Relaxed structures from a DFT study of gaseous BCl(OH2); name: aquachloroboron

They can include metastable forms and fragments. An ion may have rearranged or come apart. Learned potentials proposed many of the starting structures.

The neutral form of BCl(OH2) (1 B, 1 Cl, 2 H and 1 O atoms, singlet), relaxed in ωB97X-D3(BJ):
5
pbc="F F F"
B -1.489 -0.11 0.298
Cl -3.158 -0.167 0.62
O 1.702 0.398 -0.497
H 2.17 -0.365 -0.148
H 0.774 0.244 -0.273

The cation of BCl(OH2) (1 B, 1 Cl, 2 H and 1 O atoms, charge +1, doublet), relaxed in ωB97X-D3(BJ):
5
pbc="F F F"
B -0.794 0.556 -0.035
Cl -1.973 -0.483 0.529
O 0.589 0.084 -0.137
H 1.303 0.664 -0.463
H 0.875 -0.821 0.107

The anion of BCl(OH2) (1 B, 1 Cl, 2 H and 1 O atoms, charge -1, doublet), relaxed in ωB97X-D3(BJ):
5
pbc="F F F"
B -1.209 -0.476 0.43
Cl -2.986 0.054 0.484
O 1.612 0.444 -0.494
H 1.943 -0.38 -0.125
H 0.64 0.358 -0.295
